Relaxed structures: P42/mnm ZnF2(100) on Fm-3m BaS(100)

4 cells of ZnF2(100) on 3 of BaS(100), with [001] along [001]; the film is strained by +2.3% and +2.0% in the plane and −3.2% along its normal. The learned potential PET-MAD placed the film on the substrate, for up to three pairs of terminations. DFT then relaxed up to 6 Å on each side of the interface, with the rest of the substrate held and the rest of the film rigid, and the same atoms of each slab alone.

The interface (18 Ba, 64 F, 18 S and 32 Zn atoms), relaxed in r2SCAN+rVV10:
132
Lattice="4.517 4.517 0 -9.034 4.517 0 0 0 50.4" pbc="T T F"
S 0.002 0.002 7.462
Ba -2.255 2.259 7.455
S -4.515 4.519 7.462
S 0.002 4.519 7.462
Ba -6.772 6.776 7.455
Ba -2.255 6.776 7.455
Ba 0.004 0.004 10.596
S -2.257 2.264 10.587
S 2.26 2.264 10.587
Ba -4.513 4.521 10.596
Ba 0.004 4.521 10.596
S -2.257 6.781 10.587
S 0 0 13.804
Ba -2.259 2.258 13.804
Ba 2.259 2.259 13.804
S -4.517 4.517 13.804
S 0 4.517 13.804
Ba -2.259 6.775 13.804
Ba 0 0 16.998
S -2.259 2.258 16.998
S 2.259 2.259 16.998
Ba -4.517 4.517 16.998
Ba 0 4.517 16.998
S -2.259 6.775 16.998
S -0.014 0.012 20.126
Ba -2.277 2.276 20.238
Ba 2.229 2.287 20.161
S -4.518 4.516 20.214
S 0.006 4.51 20.184
Ba -2.223 6.739 20.156
Ba -0.148 0.144 23.202
S -2.522 7.034 23.245
Ba -4.45 4.446 23.374
S -6.643 6.639 23.35
S -2.259 2.255 23.553
Ba 0.161 4.352 24.602
F -4.746 2.529 25.292
F -2.534 4.741 25.292
Zn -2.191 6.704 25.402
F 0.527 1.357 25.509
F 3.154 3.987 25.509
Zn -6.568 6.564 25.655
Zn -2.751 2.747 25.849
Zn -4.162 8.674 26.466
F -6.689 4.356 26.551
F -4.367 6.683 26.551
F -1.041 3.211 26.782
F 1.3 5.553 26.782
F -1.829 6.339 27.322
F 1.732 2.78 27.399
F -3.933 3.927 27.433
F -0.529 0.523 27.868
Zn -5.733 3.535 28.23
Zn -3.542 5.727 28.229
Zn -0.156 2.451 28.334
Zn 2.06 4.668 28.335
F -3.159 7.67 29.039
F -5.377 5.371 29.082
F -2.004 1.998 29.198
F 0.293 4.219 29.187
F 0.872 1.44 29.735
F -4.815 2.515 29.668
F 3.071 3.638 29.735
F -2.522 4.809 29.668
Zn -2.996 2.989 30.558
Zn -0.738 5.248 30.558
Zn -6.384 6.377 30.558
Zn -4.125 8.635 30.558
F -1.228 3.484 31.489
F -6.875 4.613 31.489
F 1.03 5.743 31.489
F -4.616 6.872 31.489
F -0.664 0.66 31.894
F 1.594 2.919 31.894
F -4.052 4.048 31.894
F -1.793 6.307 31.894
Zn -0.173 2.423 32.824
Zn -5.819 3.552 32.824
Zn 2.086 4.681 32.824
Zn -3.56 5.81 32.824
F -1.939 1.926 33.756
F 0.32 4.185 33.756
F -5.327 5.314 33.756
F -3.068 7.573 33.756
F 0.884 1.363 34.159
F -4.762 2.492 34.159
F 3.143 3.621 34.159
F -2.503 4.75 34.159
Zn -2.996 2.989 35.09
Zn -0.738 5.248 35.09
Zn -6.384 6.377 35.09
Zn -4.125 8.635 35.09
F -1.228 3.484 36.021
F -6.875 4.613 36.021
F 1.03 5.743 36.021
F -4.616 6.872 36.021
F -0.664 0.66 36.427
F 1.594 2.919 36.427
F -4.052 4.048 36.427
F -1.793 6.307 36.427
Zn -0.173 2.423 37.356
Zn -5.819 3.552 37.356
Zn 2.086 4.681 37.356
Zn -3.56 5.81 37.356
F -1.938 1.932 38.279
F 0.32 4.19 38.279
F -5.326 5.32 38.279
F -3.068 7.578 38.279
F 0.882 1.369 38.698
F -4.764 2.498 38.698
F 3.141 3.627 38.698
F -2.506 4.757 38.698
Zn -2.993 2.986 39.622
Zn -0.734 5.244 39.622
Zn -6.381 6.374 39.622
Zn -4.122 8.632 39.622
F -1.21 3.46 40.537
F -6.856 4.589 40.537
F 1.049 5.718 40.537
F -4.598 6.848 40.537
F -0.596 0.594 41.028
F 1.662 2.852 41.028
F -3.984 3.981 41.028
F -1.725 6.24 41.028
Zn -0.205 2.46 41.938
Zn -5.851 3.589 41.938
Zn 2.054 4.718 41.938
Zn -3.592 5.848 41.938
F -1.71 1.707 42.909
F 0.549 3.965 42.909
F -5.097 5.094 42.909
F -2.839 7.353 42.909

The strained slab of P42/mnm ZnF2(100) alone (64 F and 32 Zn atoms), relaxed in r2SCAN+rVV10:
96
Lattice="4.517 4.517 0 -9.034 4.517 0 0 0 32" pbc="T T F"
F 1.099 1.152 7.062
F -4.547 2.281 7.063
F 3.357 3.411 7.063
F -2.288 4.54 7.063
Zn -3.047 3.039 8.035
Zn -0.788 5.298 8.035
Zn -6.435 6.427 8.035
Zn -4.176 8.686 8.035
F -1.166 3.415 8.926
F -6.812 4.545 8.926
F 1.093 5.674 8.926
F -4.554 6.803 8.926
F -0.656 0.647 9.43
F 1.603 2.905 9.43
F -4.043 4.034 9.43
F -1.785 6.292 9.431
Zn -0.186 2.435 10.342
Zn -5.832 3.565 10.342
Zn 2.072 4.694 10.342
Zn -3.574 5.823 10.342
F -1.959 1.95 11.259
F 0.299 4.208 11.259
F -5.347 5.338 11.259
F -3.088 7.596 11.259
F 0.867 1.381 11.68
F -4.779 2.51 11.679
F 3.125 3.639 11.68
F -2.521 4.769 11.679
Zn -3.011 2.999 12.602
Zn -0.752 5.258 12.602
Zn -6.399 6.387 12.602
Zn -4.14 8.645 12.602
F -1.243 3.494 13.533
F -6.889 4.623 13.533
F 1.015 5.752 13.533
F -4.631 6.882 13.533
F -0.679 0.67 13.938
F 1.58 2.929 13.938
F -4.066 4.058 13.938
F -1.808 6.316 13.938
Zn -0.187 2.432 14.868
Zn -5.834 3.562 14.868
Zn 2.071 4.691 14.868
Zn -3.575 5.82 14.868
F -1.953 1.936 15.8
F 0.305 4.195 15.8
F -5.341 5.324 15.8
F -3.083 7.582 15.8
F 0.87 1.373 16.203
F -4.777 2.502 16.203
F 3.128 3.631 16.203
F -2.518 4.76 16.203
Zn -3.011 2.999 17.134
Zn -0.752 5.258 17.134
Zn -6.399 6.387 17.134
Zn -4.14 8.645 17.134
F -1.243 3.494 18.065
F -6.889 4.623 18.065
F 1.015 5.752 18.065
F -4.631 6.882 18.065
F -0.679 0.67 18.471
F 1.58 2.929 18.471
F -4.066 4.058 18.471
F -1.808 6.316 18.471
Zn -0.187 2.432 19.4
Zn -5.834 3.562 19.4
Zn 2.071 4.691 19.4
Zn -3.575 5.82 19.4
F -1.953 1.942 20.323
F 0.306 4.2 20.323
F -5.341 5.33 20.323
F -3.082 7.588 20.323
F 0.868 1.379 20.742
F -4.779 2.508 20.742
F 3.126 3.637 20.742
F -2.52 4.766 20.742
Zn -3.007 2.996 21.666
Zn -0.749 5.254 21.666
Zn -6.395 6.384 21.666
Zn -4.137 8.642 21.666
F -1.224 3.47 22.581
F -6.871 4.599 22.581
F 1.034 5.728 22.581
F -4.612 6.857 22.581
F -0.611 0.604 23.073
F 1.648 2.862 23.073
F -3.998 3.991 23.073
F -1.74 6.25 23.073
Zn -0.219 2.47 23.982
Zn -5.865 3.599 23.982
Zn 2.039 4.728 23.982
Zn -3.607 5.858 23.982
F -1.724 1.716 24.953
F 0.534 3.975 24.953
F -5.112 5.104 24.953
F -2.854 7.363 24.953
